Relaxed structures from a DFT study of interstitial H near the interface of amorphous Hf0.5Zr0.5O2 on amorphous SiO2

They can include metastable forms and reference structures, such as a clean host or a free molecule. Learned potentials proposed many of the starting structures, and made any amorphous part.

A periodic cell (HHf40O300Si70Zr40, net moment 1 μB), relaxed in HSE06:
451
Lattice="11 11 0 -11 11 0 0 0 24.4819" pbc="T T T"
Hf -2.996 7.364 0.146
O -3.94 14.711 0.107
O 6.912 14.725 0.138
Zr -7.691 10.802 0.227
Zr 3.257 10.789 0.244
Si -2.991 13.393 0.202
Hf -2.992 18.372 0.164
Si 7.861 13.402 0.254
O 1.159 3.276 0.544
O 0.719 8.705 0.453
O 0.684 19.82 0.513
O 1.175 14.297 0.597
Hf -6.701 7.639 0.939
Hf 4.295 7.637 0.89
O -3.956 12.283 0.951
O 6.909 12.289 1.009
O -1.789 2.835 1.079
Zr -0.422 4.655 1.148
O -1.681 13.811 1.093
O -4.776 8.027 1.234
O 6.211 8.01 1.233
Zr -0.39 15.688 1.189
Hf -0.227 10.307 1.278
O -9.339 11.27 1.287
O 1.557 11.272 1.287
O -1.972 8.745 1.384
O -2.018 19.751 1.416
Hf -0.202 21.471 1.397
O -2.315 5.879 1.511
Zr -3.727 10.114 1.494
Zr 7.227 10.096 1.508
O -2.293 16.888 1.536
O -7.564 9.299 1.936
O 3.364 9.273 1.903
O -6.994 11.925 1.878
O 3.944 11.891 1.891
O -1.932 11.167 2.004
O 8.961 11.183 1.982
Zr -8.775 13.122 2.057
Zr 2.204 13.129 2.105
O 0.633 5.882 2.296
O 0.662 16.923 2.326
O 3.442 6.722 2.473
O -6.798 14.409 2.529
O 4.191 14.379 2.547
O 3.439 17.741 2.525
Hf -5.322 12.983 2.711
Hf 5.638 12.955 2.751
O 0.13 1.388 2.856
O 0.22 9.091 2.944
O -5.127 10.83 2.945
O 5.794 10.798 2.962
O 0.23 12.589 3.015
O -3.596 14.037 3.014
O 7.35 14.027 3.011
O 0.204 20.145 2.985
Hf -1.773 1.917 3.112
Hf -1.719 12.926 3.117
O -1.204 4.141 3.218
Hf -3.125 4.989 3.221
O -1.16 15.166 3.247
Hf 1.668 7.629 3.265
O -3.44 9.146 3.307
O 7.528 9.166 3.341
Hf -3.085 16.007 3.253
Hf 1.666 18.687 3.305
O 1.495 3.451 3.407
Zr -1.646 8.273 3.417
Zr -1.666 19.303 3.42
Zr -7.248 10.501 3.534
Zr 3.69 10.462 3.533
O 1.654 14.569 3.46
Zr 4.051 5.106 3.682
O -5.041 5.515 3.657
Zr 3.979 16.07 3.702
O -4.994 16.548 3.65
O -8.469 12.031 3.905
O 2.561 12.042 3.964
O -2.642 6.662 4.343
Zr 0.381 4.992 4.353
O -0.045 7.118 4.45
O -2.767 11.622 4.388
O 8.192 11.623 4.391
Zr 0.41 16.04 4.379
O -2.62 17.689 4.369
O 2.734 8.765 4.534
O -0.039 18.155 4.455
O 2.217 5.978 4.597
O -8.25 8.815 4.555
O -5.655 12.698 4.636
O 5.384 12.686 4.704
O 2.219 17.031 4.669
Zr -4.272 10.115 4.875
Zr 6.666 10.15 4.89
Hf 1.147 2.005 5.006
Hf 1.148 13.048 5.023
O -0.977 2.361 5.167
O -6.266 10.175 5.237
O 4.667 10.184 5.247
O -0.98 13.387 5.219
O -1.706 9.078 5.32
O -7.076 14.905 5.33
O -1.69 20.117 5.328
O -3.357 4.431 5.439
O 3.916 14.909 5.385
O -4.806 8.184 5.498
O 6.171 8.202 5.502
O -3.347 15.46 5.453
O 4.507 6.314 5.604
O 4.507 17.317 5.646
Zr -4.44 6.236 5.73
O -10.686 11.193 5.652
O 0.308 11.221 5.652
O 1.313 3.898 5.826
Zr -4.428 17.263 5.773
O 1.299 14.921 5.877
O -0.814 5.307 6.048
Zr -1.76 11.405 6.117
Zr 9.237 11.358 6.097
O -0.8 16.34 6.065
Hf -6.83 8.391 6.197
Hf 4.151 8.387 6.18
Zr -1.141 7.323 6.267
Zr -1.123 18.359 6.27
Hf -6.502 13.228 6.371
Hf 4.488 13.222 6.408
Zr -1.934 3.637 6.588
Hf 2.8 5.178 6.594
O -8.519 12.644 6.595
Zr -1.925 14.672 6.597
O -3.641 10.677 6.722
O 7.333 10.674 6.733
O 2.459 12.646 6.661
Hf 2.801 16.181 6.652
O -2.911 6.766 7.119
O -2.881 17.83 7.121
O 0.483 8.114 7.177
Zr -10.071 10.113 7.175
Zr 0.917 10.153 7.179
O 8.432 12.837 7.205
O -2.566 12.867 7.226
O 0.536 19.07 7.182
O -8.137 9.722 7.379
O 2.83 9.691 7.409
O 3.208 7.034 7.482
O 3.223 18.027 7.55
O -6.063 11.587 7.584
O 4.917 11.579 7.601
O -5.014 13.904 7.606
O 5.964 13.894 7.66
O 9.902 10.329 7.773
O -1.09 10.367 7.795
O 3.498 3.696 7.928
O -5.86 8.751 7.947
O 5.137 8.785 7.922
O 0.077 3.038 8.012
O 1.274 5.57 7.984
O 3.48 14.699 8
O 0.098 14.038 8.12
O 1.298 16.537 8.082
O -5.051 16.799 8.067
O -5.132 5.754 8.181
Zr -4.178 11.986 8.286
Zr 6.812 11.994 8.293
Zr 1.898 2.243 8.521
O -2.141 4.261 8.506
O -2.112 15.296 8.505
Zr 1.895 13.242 8.581
O -10.005 11.434 8.668
O 1.027 11.407 8.732
Hf 1.713 7.477 8.796
Hf 1.708 18.441 8.862
Hf -3.163 6.026 9.027
Hf -6.909 10.342 9.005
Hf 4.06 10.363 9.022
Hf -3.135 17.055 9.008
Zr -0.089 4.63 9.211
Hf -5.793 15.024 9.244
O -1.157 6.491 9.341
Hf 5.162 15.001 9.339
Zr -0.109 15.645 9.296
O -1.148 17.518 9.341
Hf -6.062 7.363 9.386
Hf 5.003 7.426 9.361
O -4.856 10.435 9.648
O -7.614 12.271 9.563
O 3.408 12.302 9.614
O -7.772 8.511 9.711
O 3.258 8.492 9.711
O 0.465 8.91 9.742
O 6.115 10.45 9.663
O -2.523 12.098 9.723
O 8.483 12.116 9.713
O 0.467 19.941 9.68
Zr -0.799 10.736 9.798
Zr 10.198 10.796 9.754
O 4.003 5.773 9.856
O -4.039 7.597 9.858
O 7.007 7.626 9.869
O 3.874 16.774 10.033
O -4.97 13.208 10.081
O 6.028 13.215 10.134
O 1.497 3.551 10.205
O -4.04 15.613 10.208
O -4.051 4.61 10.258
O 1.217 6.301 10.441
O 1.457 14.57 10.381
O 1.149 17.294 10.564
O 9.12 9.311 10.741
Hf -2.98 13.864 10.659
Hf 8.039 13.895 10.656
O -1.866 9.225 10.78
O -1.072 3.683 10.918
Zr -0.518 7.575 11.015
O -6.921 14.653 11.028
O -1.13 14.692 10.95
Zr -0.547 18.69 10.992
O 0.009 0.948 11.082
Zr -3.888 9.335 11.059
Zr 7.112 9.4 11.077
O -0.072 11.939 11.119
O 4.031 14.637 11.138
O -7.02 10.593 11.325
O 3.947 10.587 11.343
Hf 2.796 5.184 11.404
O -5.866 8.312 11.358
O 5.171 8.335 11.365
Hf -6.755 12.679 11.441
Hf 4.21 12.669 11.529
Hf 2.646 16.094 11.54
Hf 0.416 2.671 11.859
O -2.053 6.538 11.928
Hf 0.313 13.647 11.943
O -2.007 17.665 11.997
Si -6.78 9.31 12.274
Si 4.219 9.299 12.278
O -3.626 10.834 12.276
O 7.378 10.902 12.293
O 2.388 12.809 12.496
O -8.517 12.87 12.479
O -3.1 13.374 12.52
O 7.921 13.44 12.523
O 1.33 4.443 12.632
O 0.442 7.396 12.726
O 0.407 18.875 12.672
O 3.638 6.002 13.019
O 2.919 8.721 13.041
O -5.526 12.547 12.959
O 5.491 12.59 13.009
O 1.062 15.361 13.039
O -3.723 8.086 13.058
O 7.297 8.236 13.092
O -8.082 8.818 13.096
Si -3.975 12.148 13.138
O 3.462 16.943 13.147
Si 7.054 12.222 13.162
Si -2.62 6.893 13.373
Si -2.575 18.081 13.423
O -5.741 9.673 13.496
O 5.228 9.741 13.502
H 1.376 4.515 13.601
O 0.36 2.065 13.776
O 0.258 12.953 13.817
O 1.545 10.707 13.931
Si 1.713 12.293 13.919
Si -9.144 12.506 13.958
O -3.284 5.673 14.206
Si -4.798 8.584 14.214
O -9.096 10.94 14.203
Si 0.099 18.614 14.222
Si 0.055 7.31 14.279
O -1.537 7.615 14.345
Si 6.224 8.73 14.259
O -1.332 15.212 14.308
O -3.264 16.899 14.273
Si 4.399 6.109 14.432
Si 2.165 9.303 14.369
O -1.501 18.807 14.4
O -5.603 7.236 14.527
Si -8.704 9.423 14.477
Si 0.266 15.582 14.479
Si 4.272 17.05 14.532
O 5.421 7.38 14.596
O -5.868 15.673 14.64
O -3.597 11.872 14.685
O 7.498 11.98 14.701
O 0.478 17.154 14.749
O 4.873 15.563 14.817
O 0.281 5.902 15.03
O 0.993 8.4 14.994
O 0.984 19.677 15.03
O -1.55 3.926 15.073
O 2.666 12.803 15.093
O -8.314 13.252 15.114
Si -2.557 15.785 15.217
Si 0.016 4.321 15.305
O -3.912 9.302 15.356
O 7.134 9.464 15.38
Si -2.846 4.793 15.506
O 3.237 9.51 15.543
O -7.627 9.346 15.675
O 3.49 6.296 15.789
Si -3.387 10.783 15.835
O -3.738 14.822 15.797
Si 7.781 10.912 15.858
O 0.706 14.878 15.859
O 3.485 17.418 15.919
Si -5.35 14.948 15.994
O 6.964 14.866 16.09
Si 5.348 14.853 16.203
O 9.346 10.985 16.326
O -6.022 13.505 16.277
O -1.86 10.869 16.378
O 4.778 13.354 16.438
Si -7.545 13.036 16.519
O -1.82 16.418 16.506
Si 3.241 12.87 16.595
O -2.355 5.787 16.683
O 0.395 3.977 16.835
O 0.175 12.469 16.906
O -7.647 11.534 17.046
Si 3.366 9.927 17.087
O -4.278 11.137 17.128
O 0.478 1.324 17.215
Si -7.607 9.946 17.168
O 7.044 11.29 17.239
Si 0.781 13.966 17.18
O -5.896 15.841 17.249
Si 4.157 6.163 17.271
O 2.966 11.461 17.313
O 4.913 9.897 17.414
O 4.718 15.697 17.445
Si 4.195 17.233 17.375
O 2.364 13.894 17.485
O 2.628 2.881 17.636
O -5.422 7.058 17.574
Si 10.07 11.612 17.648
Si -1.079 11.668 17.552
Si 1.019 2.788 17.732
O 5.159 7.368 17.667
O -6.233 9.561 17.874
O 2.52 8.935 18.019
O -8.704 9.263 18.136
Si -2.147 16.716 18.051
O -3.49 17.545 18.115
Si 6.186 10.361 18.219
Si -2.066 5.769 18.265
Si -4.842 10.206 18.299
O -1.963 12.805 18.329
O -1.749 1.783 18.439
O 3.015 6.322 18.411
O 0.014 14.511 18.506
O 3.154 17.73 18.498
O -0.772 6.668 18.588
Si 6.391 7.491 18.701
O -3.925 8.917 18.657
O 6.944 9.006 18.675
O -0.654 10.619 18.709
O -0.952 17.571 18.684
O -1.903 4.293 18.846
O 10.273 10.46 18.767
Si -4.515 7.414 18.864
O -2.422 15.348 18.856
O -3.31 6.397 19.039
Si 2.655 7.759 19.118
Si -1.436 14.115 19.138
O 0.431 3.022 19.222
Si 2.51 19.05 19.202
Si -1.188 2.98 19.39
O 5.848 11.203 19.542
O -5.04 11.136 19.587
O 1.093 18.667 19.786
O 1.27 7.602 19.867
Si -0.282 7.274 19.997
Si -0.419 18.244 20.037
O 6 7.04 20.213
O -5.324 7.247 20.24
O 3.738 8.253 20.23
Si -1.109 10.242 20.219
Si 9.769 10.177 20.282
O -1.048 8.646 20.38
O -7.562 8.518 20.462
O 8.285 10.752 20.545
O -1.244 19.575 20.461
O -2.605 10.738 20.552
Si -4.026 11.451 20.785
Si 6.854 11.458 20.767
O -1.428 13.876 20.751
O -3.867 13.04 20.918
O 7.012 13.046 20.933
O -1.499 2.781 20.961
O -0.535 6.186 21.181
Si 4.776 7.463 21.192
O -0.523 17.168 21.247
Si -6.468 7.645 21.285
O 10.767 10.912 21.331
O -0.114 10.99 21.252
Si -2.723 13.835 21.734
O 3.965 6.198 21.777
Si 8.138 13.787 21.816
O 3.778 17.336 21.857
O -4.721 10.918 22.13
O 6.163 10.883 22.096
O -3.282 15.299 22.101
O -3.351 4.279 22.156
O 5.378 8.403 22.385
O -5.72 8.502 22.462
Si 0.378 0.378 22.747
O 0.982 1.898 22.665
Si -0.367 6.597 22.745
O 1.001 7.528 22.667
Si 0.395 11.371 22.724
O 0.95 12.906 22.732
O 1.002 18.561 22.738
O 5.084 15.282 22.82
Si -0.35 17.617 22.796
O 2.56 4.13 22.889
O -5.835 15.186 22.88
O 2.505 15.153 22.923
Si 3.854 5.131 23.002
O -9.323 10.326 23.031
O 1.686 10.31 23.026
Si 3.765 16.201 23.024
Si 6.066 9.674 23.128
O -1.626 7.435 23.241
Si -4.909 9.719 23.157
O 8.298 12.989 23.225
O -2.491 13.065 23.159
Si -4.428 4.648 23.313
Si -4.338 15.621 23.294
O -1.613 18.454 23.279
Si 1.931 2.823 23.612
Si 1.557 8.701 23.588
O -4.282 6.178 23.703
Si 1.919 13.833 23.657
O -4.237 17.152 23.692
Si 1.528 19.752 23.66
O -0.237 5.371 23.808
O -3.524 9.329 23.893
O 7.453 9.339 23.891
O -0.604 11.039 23.916
O -0.216 16.389 23.851
O 3.132 8.646 23.956
O -7.887 8.679 24.028
O 10.439 11.16 24.01
O -7.936 12.833 24.226
O 3.049 12.825 24.243
O 3.88 5.967 24.374
O 5.199 10.204 24.412
O -5.731 10.287 24.45
O 3.839 16.975 24.429

A periodic cell (HHf40O300Si70Zr40, charge -1), relaxed in HSE06:
451
Lattice="11 11 0 -11 11 0 0 0 24.4819" pbc="T T T"
O -3.944 14.71 0.096
O 6.908 14.724 0.15
Hf -2.993 7.361 0.151
Zr -7.685 10.803 0.224
Zr 3.264 10.79 0.248
Si -3.001 13.388 0.203
Hf -2.989 18.368 0.167
Si 7.853 13.398 0.267
O 1.164 3.275 0.541
O 0.719 8.718 0.466
O 0.684 19.82 0.511
O 1.173 14.292 0.591
Hf -6.702 7.637 0.936
Hf 4.293 7.634 0.894
O -3.967 12.284 0.952
O 6.9 12.288 1.02
O -1.793 2.831 1.081
O -1.69 13.809 1.092
Zr -0.425 4.65 1.154
O -4.777 8.023 1.228
O 6.21 8.002 1.228
Zr -0.4 15.682 1.188
Hf -0.227 10.322 1.297
O -9.335 11.264 1.274
O 1.563 11.275 1.282
O -1.975 8.745 1.387
O -2.018 19.744 1.418
Hf -0.203 21.477 1.398
O -2.314 5.876 1.513
Zr -3.734 10.113 1.495
Zr 7.224 10.092 1.515
O -2.299 16.884 1.541
O -7.555 9.3 1.93
O 3.376 9.28 1.903
O -6.998 11.925 1.879
O 3.944 11.894 1.894
O -1.946 11.167 2.002
O 8.952 11.176 1.976
Zr -8.785 13.115 2.059
Zr 2.199 13.125 2.107
O 0.631 5.88 2.293
O 0.657 16.913 2.321
O 3.437 6.724 2.471
O -6.806 14.41 2.533
O 3.435 17.738 2.519
O 4.182 14.38 2.553
Hf -5.332 12.985 2.724
O 0.118 1.37 2.817
Hf 5.632 12.955 2.759
O -5.133 10.829 2.947
O 0.216 9.099 2.952
O 5.793 10.793 2.968
O 0.214 12.558 3.004
O -3.604 14.037 3.017
O 7.348 14.024 3.015
O 0.203 20.143 2.98
Hf -1.776 1.91 3.113
Hf -1.73 12.922 3.122
O -1.206 4.137 3.217
Hf -3.125 4.986 3.234
O -1.166 15.158 3.245
Hf 1.664 7.63 3.272
O -3.449 9.143 3.304
O 7.523 9.152 3.341
Hf -3.09 16.008 3.27
Hf 1.661 18.68 3.302
O 1.478 3.438 3.405
Zr -1.652 8.275 3.421
Zr -1.665 19.299 3.42
Zr -7.253 10.499 3.534
Zr 3.692 10.459 3.54
O 1.625 14.55 3.458
Zr 4.047 5.109 3.689
O -5.041 5.518 3.655
Zr 3.985 16.076 3.708
O -4.997 16.548 3.66
O -8.486 12.022 3.898
O 2.55 12.035 3.962
O -2.643 6.664 4.344
Zr 0.379 4.994 4.353
O -0.049 7.121 4.447
O -2.776 11.618 4.387
O 8.187 11.612 4.386
Zr 0.404 16.031 4.378
O -2.612 17.687 4.378
O -0.039 18.15 4.45
O -8.259 8.81 4.549
O 2.737 8.765 4.531
O 2.214 5.981 4.591
O -5.675 12.696 4.641
O 5.371 12.685 4.707
O 2.214 17.023 4.661
Zr -4.28 10.109 4.878
Zr 6.668 10.136 4.895
Hf 1.151 2.004 5.021
Hf 1.139 13.035 5.027
O -0.976 2.348 5.15
O -6.273 10.167 5.233
O -0.985 13.381 5.216
O -1.72 9.079 5.321
O 4.67 10.178 5.254
O -7.081 14.907 5.327
O -1.689 20.115 5.327
O -3.354 4.435 5.431
O 3.907 14.905 5.382
O -4.812 8.177 5.497
O 6.171 8.19 5.513
O -3.344 15.46 5.462
O 4.498 6.314 5.608
O -10.689 11.185 5.638
O 4.501 17.309 5.644
Zr -4.442 6.231 5.744
O 0.3 11.213 5.665
O 1.313 3.907 5.816
Zr -4.439 17.25 5.802
O 1.294 14.915 5.874
O -0.821 5.309 6.04
Zr 9.238 11.35 6.096
Zr -1.773 11.398 6.122
O -0.8 16.336 6.065
Hf -6.837 8.387 6.199
Hf 4.151 8.384 6.195
Zr -1.145 7.322 6.271
Zr -1.132 18.35 6.267
Hf -6.518 13.234 6.389
Hf 4.481 13.221 6.414
Zr -1.923 3.625 6.586
Hf 2.796 5.176 6.606
O -8.527 12.647 6.588
Zr -1.92 14.664 6.61
O -3.656 10.68 6.721
O 7.332 10.661 6.734
O 2.45 12.644 6.66
Hf 2.792 16.179 6.652
O -2.918 6.775 7.118
O -2.881 17.833 7.128
O 0.479 8.12 7.166
Zr -10.079 10.093 7.156
Zr 0.901 10.155 7.204
O 8.415 12.833 7.183
O -2.579 12.866 7.224
O 0.522 19.054 7.188
O -8.143 9.711 7.369
O 2.819 9.695 7.419
O 3.204 7.034 7.486
O 3.208 18.025 7.541
O -6.076 11.579 7.578
O 4.916 11.576 7.598
O -5.032 13.902 7.622
O 5.957 13.895 7.658
O 9.907 10.344 7.772
O -1.113 10.362 7.797
O 0.04 3.028 7.943
O 3.484 3.689 7.923
O -5.866 8.748 7.942
O 5.128 8.774 7.935
O 1.258 5.583 7.961
O 3.474 14.7 7.993
O 0.078 14.049 8.107
O 1.291 16.531 8.089
O -5.055 16.802 8.055
O -5.134 5.759 8.169
Zr -4.201 11.999 8.291
Zr 6.813 11.991 8.29
Zr 1.861 2.224 8.545
O -2.164 4.26 8.484
O -2.126 15.298 8.511
Zr 1.882 13.25 8.575
O -9.98 11.395 8.652
O 0.986 11.437 8.738
Hf 1.709 7.48 8.794
Hf 1.704 18.435 8.872
Hf -3.157 6.031 9.029
Hf -6.927 10.345 9.007
Hf 4.069 10.354 9.023
Hf -3.153 17.054 9.014
Zr -0.099 4.617 9.176
O -1.161 6.496 9.313
Hf -5.844 15.03 9.286
Hf 5.161 15.009 9.328
Zr -0.126 15.65 9.301
Hf -6.062 7.365 9.384
Hf 4.981 7.407 9.391
O -1.163 17.514 9.369
O -7.613 12.269 9.563
O 3.388 12.293 9.598
O -7.774 8.508 9.708
O 3.252 8.496 9.72
O 0.457 8.927 9.715
O -4.877 10.44 9.65
O 6.126 10.448 9.657
O -2.537 12.106 9.722
O 8.463 12.124 9.701
O 0.472 19.929 9.695
O -4.041 7.602 9.849
Zr -0.826 10.743 9.803
Zr 10.223 10.826 9.77
O 3.994 5.759 9.862
O 7 7.622 9.882
O 3.86 16.782 10.027
O 1.461 3.539 10.103
O -4.986 13.214 10.092
O 6.005 13.215 10.133
O -4.059 4.611 10.249
O -4.063 15.621 10.215
O 1.204 6.333 10.428
O 1.445 14.564 10.37
O 1.145 17.29 10.574
Hf -3.009 13.873 10.66
Hf 8.049 13.901 10.65
O -1.877 9.224 10.764
O 9.134 9.325 10.769
O -1.108 3.739 10.893
O -1.139 14.68 10.945
O 0.008 1.073 10.965
Zr -0.508 7.574 11.001
Zr -0.546 18.696 11.013
Zr -3.895 9.341 11.054
Zr 7.123 9.4 11.073
O 4.027 14.644 11.115
O -6.967 14.651 11.063
O -0.093 11.909 11.16
O -7.05 10.573 11.339
O 3.966 10.599 11.338
O -5.859 8.305 11.354
O 5.175 8.345 11.371
Hf 2.714 5.194 11.512
Hf -6.803 12.681 11.462
Hf 4.235 12.678 11.498
Hf 2.64 16.087 11.54
Hf 0.406 2.803 11.916
O -2.047 6.547 11.908
Hf 0.31 13.636 11.925
O -1.999 17.665 12.023
Si -6.774 9.293 12.279
Si 4.225 9.312 12.28
O -3.616 10.844 12.264
O 7.362 10.903 12.296
O -8.564 12.823 12.464
O 2.402 12.852 12.466
O -3.124 13.389 12.521
O 7.915 13.444 12.517
O 1.298 4.449 12.56
O 0.444 7.443 12.717
O 0.411 18.866 12.704
O 3.657 6.083 13.039
O -3.71 8.092 13.046
O 2.907 8.762 13.028
O -5.542 12.534 12.957
O 5.485 12.601 13.007
O 1.038 15.355 13.028
O 7.3 8.232 13.107
O -8.024 8.725 13.131
Si -3.989 12.15 13.129
Si 7.047 12.229 13.158
O 3.479 16.905 13.15
Si -2.602 6.902 13.357
Si -2.574 18.077 13.446
O -5.719 9.681 13.483
O 5.226 9.74 13.514
O 0.277 1.951 13.721
O 0.295 12.998 13.828
Si -9.25 12.357 13.886
Si 1.767 12.369 13.912
O -9.315 10.77 13.981
O 1.632 10.787 13.963
O -3.259 5.683 14.196
Si -4.779 8.594 14.204
Si 0.096 18.563 14.247
Si 0.07 7.369 14.275
O -1.532 7.632 14.331
Si 6.228 8.734 14.271
O -1.367 15.139 14.334
O -3.258 16.883 14.283
Si 2.182 9.35 14.366
O -1.5 18.805 14.426
Si 4.391 6.138 14.456
O -5.59 7.25 14.515
Si -8.734 9.37 14.453
Si 0.234 15.512 14.477
Si 4.31 17.04 14.52
O 5.44 7.388 14.646
O -3.591 11.877 14.674
O 7.487 11.993 14.7
O -5.899 15.687 14.654
H 1.225 3.773 14.756
O 4.952 15.57 14.799
O 0.415 17.085 14.751
O -1.4 4.029 14.961
O 0.954 8.518 14.968
O 0.35 6.027 15.096
O -8.335 12.908 15.086
O 2.725 12.917 15.064
O 1.05 19.537 15.093
Si -2.585 15.749 15.227
Si 0.132 4.459 15.377
O -3.897 9.31 15.352
O 7.139 9.477 15.385
Si -2.747 4.782 15.454
O 3.263 9.47 15.546
O -7.666 9.542 15.652
O 3.486 6.323 15.818
Si -3.373 10.794 15.826
O -3.785 14.806 15.807
Si 7.775 10.928 15.857
O 0.698 14.846 15.873
O 3.531 17.402 15.917
O 7.068 14.819 16.015
Si -5.401 14.936 15.997
O -6.099 13.499 16.245
Si 5.451 14.848 16.168
O 9.335 11.012 16.332
O -1.844 10.879 16.369
O 4.843 13.365 16.427
Si -7.61 12.991 16.511
O -1.844 16.382 16.516
Si 3.296 12.908 16.569
O -2.309 5.739 16.684
O 0.218 12.441 16.932
O 0.244 4.12 16.965
Si 3.381 9.931 17.076
O -4.261 11.155 17.12
O 0.425 1.418 17.172
Si -7.62 9.988 17.196
O 7.035 11.296 17.241
O 3.006 11.479 17.238
Si 0.815 13.945 17.197
Si 4.15 6.163 17.293
O -7.675 11.583 17.279
O -5.928 15.823 17.268
O 4.919 9.878 17.437
O 4.84 15.699 17.418
Si 4.26 17.216 17.363
O 2.548 2.983 17.486
O 2.406 13.902 17.484
O -5.385 7.079 17.568
Si -1.058 11.655 17.554
Si 10.057 11.659 17.643
Si 0.954 2.881 17.716
O 5.172 7.351 17.691
O -6.217 9.561 17.823
O 2.52 8.974 18.034
O -8.685 9.203 18.12
Si -2.138 16.695 18.062
Si 6.199 10.35 18.222
O -3.483 17.518 18.157
Si -2.027 5.753 18.265
Si -4.842 10.22 18.28
O -1.935 12.798 18.328
O 3.007 6.35 18.432
O -1.77 1.802 18.469
O 0.053 14.483 18.531
O 3.209 17.677 18.495
O -0.729 6.65 18.591
Si 6.405 7.484 18.718
O -3.916 8.943 18.658
O 6.969 8.996 18.665
O -0.654 10.598 18.712
O -0.935 17.558 18.672
O 10.309 10.503 18.752
O -1.918 4.305 18.927
Si -4.479 7.431 18.858
O -2.388 15.331 18.881
O -3.26 6.434 19.014
Si 2.655 7.792 19.128
O 0.434 3.013 19.248
Si -1.404 14.096 19.152
Si 2.547 18.996 19.186
Si -1.185 2.983 19.43
O -5.05 11.143 19.574
O 5.865 11.185 19.55
O 1.137 18.591 19.776
O 1.273 7.649 19.887
Si -0.272 7.274 20.002
Si -0.39 18.228 20.022
O 6.009 7.057 20.235
O -5.281 7.24 20.239
O 3.746 8.276 20.239
Si -1.117 10.228 20.221
Si 9.804 10.187 20.261
O -7.53 8.491 20.438
O -1.069 8.631 20.381
O -1.185 19.584 20.421
O -2.612 10.735 20.546
O 8.31 10.737 20.533
Si -4.034 11.447 20.774
Si 6.881 11.446 20.766
O -1.413 13.846 20.764
O -3.867 13.035 20.914
O 7.033 13.034 20.93
O -1.481 2.764 21.001
O -0.515 6.184 21.186
Si 4.775 7.476 21.202
O -0.527 17.17 21.244
Si -6.439 7.628 21.274
O 10.787 10.917 21.324
O -0.123 10.973 21.26
Si -2.719 13.819 21.735
O 3.958 6.21 21.777
Si 8.143 13.775 21.832
O 3.803 17.319 21.843
O -4.729 10.908 22.117
O 6.192 10.876 22.097
O -3.269 15.288 22.095
O -3.349 4.268 22.167
O 5.374 8.408 22.402
O -5.712 8.49 22.459
O 0.991 1.899 22.664
O 1.003 7.526 22.686
Si -10.612 11.38 22.745
Si 0.393 11.365 22.728
O 0.952 12.9 22.727
O 1.002 18.561 22.735
Si -0.363 6.592 22.753
O 5.087 15.27 22.829
Si -0.354 17.621 22.794
O 2.567 4.132 22.887
O 2.506 15.148 22.916
O -5.828 15.195 22.857
Si 3.859 5.135 22.996
O -9.316 10.325 23.028
O 1.686 10.307 23.027
Si 3.769 16.193 23.019
Si 6.075 9.676 23.136
O -1.626 7.427 23.241
Si -4.904 9.712 23.152
O 8.281 12.974 23.239
O -2.499 13.051 23.161
Si -4.427 4.643 23.322
Si -4.331 15.62 23.282
O -1.614 18.463 23.273
Si 1.939 2.824 23.611
Si 1.555 8.705 23.602
O -4.281 6.173 23.705
Si 1.92 13.828 23.653
O -4.224 17.151 23.676
Si 1.53 19.752 23.66
O -0.237 5.364 23.811
O -3.519 9.327 23.888
O 7.459 9.337 23.9
O -0.601 11.042 23.926
O -0.226 16.393 23.85
O 3.131 8.648 23.964
O -7.885 8.677 24.024
O 10.445 11.161 24.004
O -7.926 12.833 24.218
O 3.054 12.823 24.235
O 3.891 5.963 24.372
O 5.208 10.216 24.413
O -5.725 10.283 24.444
O 3.835 16.975 24.42
